Relaxed surfaces of ZnTiO3 (R-3)

Miller indices refer to the conventional cell with roughly a = 5.1 Å, c = 14.1 Å. A slab's termination, or an adsorbate's site, needn't be the most stable one. Unless it was free, the lattice is the bulk crystal's, which may come from another functional.

A (0001) slab with NH3 added as an adsorbate (H3NO12Ti4Zn4), relaxed in r2SCAN with the first 11 atoms held:
24
Lattice="5.0711 0 0 -2.5355 4.3917 0 0 0 23.1943" pbc="T T F"
Zn 0 0 6.703
O 3.219 0.047 6.937
O 0.967 1.581 6.937
O 3.421 2.764 6.937
Ti 0 2.928 7.755
Ti 2.536 1.464 8.249
O -0.859 1.599 9.115
O 1.58 2.848 9.115
O -0.721 4.336 9.115
Zn 0 0 10.02
Zn 0 2.928 10.674
O 3.499 0.085 11.571
O 0.878 1.341 11.574
O 3.243 2.998 11.574
Ti 2.558 1.459 12.448
Ti 0.028 0.015 12.909
O 1.671 0.183 13.74
O 4.138 1.364 13.714
O 1.894 2.916 13.844
Zn 0.042 2.945 14.231
H 3.111 2.813 15.472
N -1.098 2.888 16.031
H -1.037 2.074 16.628
H -1.148 3.726 16.594
